Relaxed structures from a DFT study of Zr substituting for Al at the Σ3 (112)[1-10] symmetric tilt grain boundary in CsCl-type NiAl

They can include metastable forms and reference structures, such as a clean host or a free molecule. Learned potentials proposed many of the starting structures, and made any amorphous part.

A slab (Al87Ni88Zr), relaxed in r2SCAN with the first 24 atoms held:
176
Lattice="8.0999 4.9602 0 -8.0999 4.9602 0 0 0 37.57" pbc="T T F"
Al -3.037 2.486 18.064
Al 1.013 2.486 18.064
Ni -7.087 4.933 18.107
Ni -3.037 4.933 18.107
Ni 1.013 4.933 18.107
Ni 5.063 4.933 18.107
Al -3.037 7.446 18.064
Al 1.013 7.446 18.064
Al -1.012 0.849 19.371
Ni -5.062 3.335 19.375
Ni -1.012 3.335 19.375
Ni 3.038 3.335 19.375
Al -5.062 5.809 19.371
Al -1.012 5.809 19.371
Al 3.038 5.809 19.371
Ni -1.012 8.295 19.375
Ni -7.087 4.955 20.629
Ni -3.037 4.955 20.629
Ni 1.013 4.955 20.629
Ni 5.063 4.955 20.629
Al -3.037 2.508 20.678
Al 1.013 2.507 20.678
Al -3.037 7.468 20.678
Al 1.013 7.468 20.678
Al -3.039 4.104 6.503
Al 1.011 4.104 6.503
Al 5.061 4.104 6.503
Al 1.011 9.064 6.503
Ni 1.011 1.575 6.651
Ni -3.039 6.535 6.651
Ni 1.011 6.535 6.651
Ni 5.061 6.535 6.651
Al -1.014 2.48 7.501
Al 3.036 2.481 7.501
Al -1.014 7.441 7.501
Al 3.037 7.441 7.501
Ni -5.064 4.982 7.604
Ni -1.014 4.982 7.604
Ni 3.036 4.982 7.604
Ni 7.086 4.982 7.604
Al 1.012 0.807 8.839
Ni -3.038 3.288 8.805
Ni 1.012 3.288 8.805
Ni 5.062 3.288 8.805
Al -3.038 5.768 8.839
Al 1.012 5.768 8.839
Al 5.062 5.768 8.839
Ni 1.012 8.248 8.805
Ni -1.012 1.683 9.946
Al -5.063 4.147 9.935
Al -1.013 4.147 9.935
Al 3.037 4.147 9.935
Ni -5.063 6.643 9.946
Ni -1.012 6.643 9.946
Ni 3.038 6.643 9.946
Al -1.013 9.107 9.935
Al -3.037 2.473 11.135
Al 1.012 2.473 11.135
Ni -7.087 4.943 11.144
Ni -3.037 4.943 11.144
Ni 1.013 4.943 11.144
Ni 5.063 4.943 11.144
Al -3.037 7.433 11.135
Al 1.012 7.433 11.135
Al -1.012 0.83 12.292
Ni -5.062 3.303 12.279
Ni -1.012 3.303 12.279
Ni 3.038 3.303 12.278
Al -5.062 5.79 12.292
Al -1.012 5.79 12.291
Al 3.038 5.79 12.292
Ni -1.012 8.263 12.279
Ni 1.013 1.666 13.481
Al -3.037 4.14 13.465
Al 1.013 4.14 13.465
Al 5.063 4.14 13.465
Ni -3.037 6.626 13.48
Ni 1.013 6.626 13.48
Ni 5.063 6.626 13.481
Al 1.013 9.1 13.465
Al -1.012 2.484 14.644
Al 3.038 2.484 14.644
Ni -5.062 4.968 14.628
Ni -1.012 4.968 14.627
Ni 3.038 4.968 14.628
Ni 7.088 4.968 14.628
Al -1.012 7.444 14.644
Al 3.038 7.444 14.644
Al 1.013 0.831 15.806
Ni -3.036 3.327 15.789
Ni 1.013 3.327 15.789
Ni 5.064 3.327 15.789
Al -3.037 5.791 15.806
Al 1.013 5.791 15.806
Al 5.063 5.791 15.806
Ni 1.013 8.287 15.789
Ni -1.012 1.652 17.017
Al -5.062 4.141 16.985
Al -1.012 4.142 16.985
Al 3.038 4.141 16.985
Ni -5.062 6.611 17.018
Ni -1.012 6.612 17.017
Ni 3.038 6.611 17.018
Al -1.012 9.102 16.985
Ni -1.012 1.67 21.722
Ni -5.06 6.627 21.723
Ni -1.012 6.631 21.726
Ni 3.036 6.627 21.723
Al -5.063 4.159 21.756
Al -1.012 4.163 21.762
Al 3.039 4.159 21.756
Al -1.012 9.119 21.756
Al 1.013 0.849 22.928
Al -3.035 5.81 22.939
Al 1.011 5.81 22.938
Al 5.063 5.809 22.928
Ni -3.042 3.346 22.955
Ni 1.019 3.346 22.954
Ni 5.066 3.346 22.957
Ni 1.01 8.306 22.957
Al -1.012 2.507 24.084
Al 3.043 2.499 24.089
Ni -5.068 4.985 24.104
Ni -1.012 4.992 24.125
Ni 3.044 4.985 24.105
Ni 7.088 4.996 24.1
Al -1.012 7.465 24.102
Al 3.034 7.46 24.089
Ni 1.012 1.684 25.257
Al -3.042 4.167 25.281
Al 1.018 4.167 25.281
Al 5.071 4.165 25.288
Ni -3.036 6.65 25.287
Ni 1.013 6.65 25.286
Ni 5.065 6.644 25.257
Al 1.006 9.126 25.288
Al -1.012 0.855 26.432
Ni -5.071 3.303 26.429
Ni -1.012 3.324 26.416
Ni 3.047 3.303 26.429
Al -5.07 5.8 26.43
Al 3.046 5.8 26.43
Al -1.012 5.823 26.461
Ni -1.012 8.286 26.461
Al -3.035 2.517 27.615
Al 1.011 2.517 27.615
Ni -7.097 5.008 27.628
Ni -3.052 5.008 27.612
Ni 1.028 5.008 27.612
Ni 5.073 5.007 27.629
Al -3.031 7.471 27.653
Al 1.007 7.471 27.652
Ni -1.012 1.709 28.748
Al -5.064 4.135 28.731
Al 3.04 4.135 28.731
Al -1.012 4.159 28.701
Ni -5.085 6.612 28.749
Ni 3.061 6.613 28.75
Al -1.012 9.117 28.755
Ni -1.011 6.661 28.891
Ni -3.034 3.337 29.948
Ni 1.01 3.337 29.948
Ni 5.096 3.354 29.999
Al -3.057 5.794 30.04
Al 1.033 5.794 30.04
Ni 0.979 8.314 29.999
Al 1.019 0.861 30.071
Al 5.057 5.821 30.071
Ni -5.073 4.897 30.924
Ni -1.012 4.878 30.889
Ni 3.049 4.896 30.924
Ni 7.088 4.989 30.926
Al -1.012 2.471 31.111
Al 3.074 2.465 31.065
Al 3.001 7.425 31.065
Zr -1.012 7.489 31.405

A slab (Al87Ni88Zr), relaxed in r2SCAN with the first 24 atoms held:
176
Lattice="8.0999 4.9602 0 -8.0999 4.9602 0 0 0 37.57" pbc="T T F"
Al -3.037 2.486 18.064
Al 1.013 2.486 18.064
Ni -7.087 4.933 18.107
Ni -3.037 4.933 18.107
Ni 1.013 4.933 18.107
Ni 5.063 4.933 18.107
Al -3.037 7.446 18.064
Al 1.013 7.446 18.064
Al -1.012 0.849 19.371
Ni -5.062 3.335 19.375
Ni -1.012 3.335 19.375
Ni 3.038 3.335 19.375
Al -5.062 5.809 19.371
Al -1.012 5.809 19.371
Al 3.038 5.809 19.371
Ni -1.012 8.295 19.375
Ni -7.087 4.955 20.629
Ni -3.037 4.955 20.629
Ni 1.013 4.955 20.629
Ni 5.063 4.955 20.629
Al -3.037 2.508 20.678
Al 1.013 2.507 20.678
Al -3.037 7.468 20.678
Al 1.013 7.468 20.678
Al -3.039 4.103 6.503
Al 1.01 4.103 6.503
Al 5.061 4.103 6.503
Al 1.01 9.063 6.503
Ni 1.011 1.574 6.65
Ni -3.039 6.534 6.65
Ni 1.011 6.534 6.65
Ni 5.061 6.534 6.65
Al -1.014 2.479 7.501
Al 3.036 2.479 7.501
Al -1.014 7.44 7.501
Al 3.036 7.44 7.501
Ni -5.065 4.981 7.604
Ni -1.015 4.981 7.604
Ni 3.035 4.981 7.604
Ni 7.085 4.981 7.604
Al 1.012 0.807 8.839
Ni -3.038 3.287 8.804
Ni 1.012 3.287 8.804
Ni 5.062 3.287 8.804
Al -3.038 5.767 8.839
Al 1.011 5.767 8.839
Al 5.062 5.767 8.839
Ni 1.012 8.247 8.804
Ni -1.013 1.682 9.945
Al -5.063 4.146 9.934
Al -1.013 4.146 9.934
Al 3.037 4.146 9.934
Ni -5.063 6.642 9.945
Ni -1.013 6.642 9.945
Ni 3.037 6.643 9.945
Al -1.013 9.106 9.934
Al -3.038 2.472 11.135
Al 1.012 2.472 11.135
Ni -7.088 4.943 11.144
Ni -3.038 4.943 11.144
Ni 1.012 4.943 11.144
Ni 5.062 4.943 11.144
Al -3.038 7.432 11.135
Al 1.012 7.432 11.135
Al -1.012 0.829 12.291
Ni -5.062 3.303 12.279
Ni -1.013 3.302 12.278
Ni 3.038 3.303 12.278
Al -5.062 5.789 12.291
Al -1.012 5.789 12.291
Al 3.038 5.789 12.291
Ni -1.012 8.263 12.278
Ni 1.013 1.665 13.48
Al -3.037 4.139 13.465
Al 1.013 4.139 13.465
Al 5.063 4.139 13.465
Ni -3.037 6.625 13.48
Ni 1.013 6.625 13.48
Ni 5.063 6.625 13.48
Al 1.013 9.1 13.465
Al -1.012 2.484 14.644
Al 3.038 2.483 14.644
Ni -5.062 4.967 14.627
Ni -1.012 4.968 14.627
Ni 3.038 4.968 14.627
Ni 7.088 4.967 14.628
Al -1.012 7.444 14.644
Al 3.038 7.444 14.644
Al 1.013 0.83 15.806
Ni -3.036 3.327 15.788
Ni 1.013 3.326 15.788
Ni 5.064 3.326 15.789
Al -3.037 5.79 15.806
Al 1.013 5.79 15.806
Al 5.063 5.79 15.806
Ni 1.013 8.286 15.789
Ni -1.012 1.651 17.018
Al -5.062 4.141 16.985
Al -1.012 4.141 16.985
Al 3.038 4.141 16.985
Ni -5.062 6.611 17.018
Ni -1.012 6.613 17.018
Ni 3.038 6.611 17.018
Al -1.012 9.102 16.985
Ni -1.012 1.669 21.719
Ni -5.062 6.629 21.725
Ni -1.012 6.625 21.724
Ni 3.039 6.629 21.725
Al -5.062 4.16 21.756
Al -1.012 4.159 21.756
Al 3.038 4.16 21.756
Al -1.012 9.118 21.757
Al 1.011 0.85 22.933
Al -3.037 5.809 22.932
Al 1.014 5.81 22.932
Al 5.066 5.81 22.934
Ni -3.039 3.345 22.954
Ni 1.015 3.345 22.954
Ni 5.062 3.35 22.961
Ni 1.015 8.31 22.961
Al -1.012 2.498 24.088
Al 3.04 2.505 24.091
Ni -5.065 4.991 24.105
Ni -1.012 4.982 24.108
Ni 3.042 4.991 24.104
Ni 7.088 4.987 24.105
Al -1.012 7.458 24.085
Al 3.036 7.465 24.092
Ni 1.022 1.689 25.268
Al -3.037 4.167 25.279
Al 1.013 4.168 25.278
Al 5.066 4.166 25.3
Ni -3.04 6.647 25.268
Ni 1.016 6.647 25.269
Ni 5.054 6.649 25.269
Al 1.011 9.126 25.3
Al -1.012 0.859 26.429
Ni -5.045 3.323 26.435
Ni -1.012 3.326 26.415
Ni 3.022 3.323 26.434
Al -5.047 5.816 26.437
Al -1.012 5.803 26.436
Al 3.023 5.816 26.436
Ni -1.012 8.251 26.433
Al -3.038 2.505 27.64
Al 1.016 2.506 27.639
Ni -7.032 5.022 27.628
Ni -3.046 4.983 27.625
Ni 1.022 4.983 27.624
Ni 5.008 5.02 27.628
Al -3.072 7.445 27.644
Al 1.048 7.445 27.644
Al -1.012 4.134 28.731
Ni -1.009 1.743 28.769
Al -5.054 4.12 28.76
Al 3.03 4.12 28.76
Ni -1.013 6.546 28.774
Ni -5.076 6.601 28.801
Ni 3.053 6.601 28.801
Zr -1.012 9.113 28.893
Ni -3.023 3.328 29.988
Ni 0.998 3.328 29.987
Ni 4.968 3.295 30.063
Al -3.036 5.785 30.079
Al 1.013 5.785 30.077
Ni 1.108 8.255 30.064
Al 1.03 0.843 30.162
Al 5.047 5.803 30.162
Ni -1.011 4.861 30.941
Ni -5.031 4.868 30.966
Ni 3.007 4.868 30.965
Al -1.012 2.44 31.124
Al 2.974 2.425 31.14
Al 3.102 7.385 31.14
Ni 7.088 4.87 31.168
Al -1.012 7.319 31.16
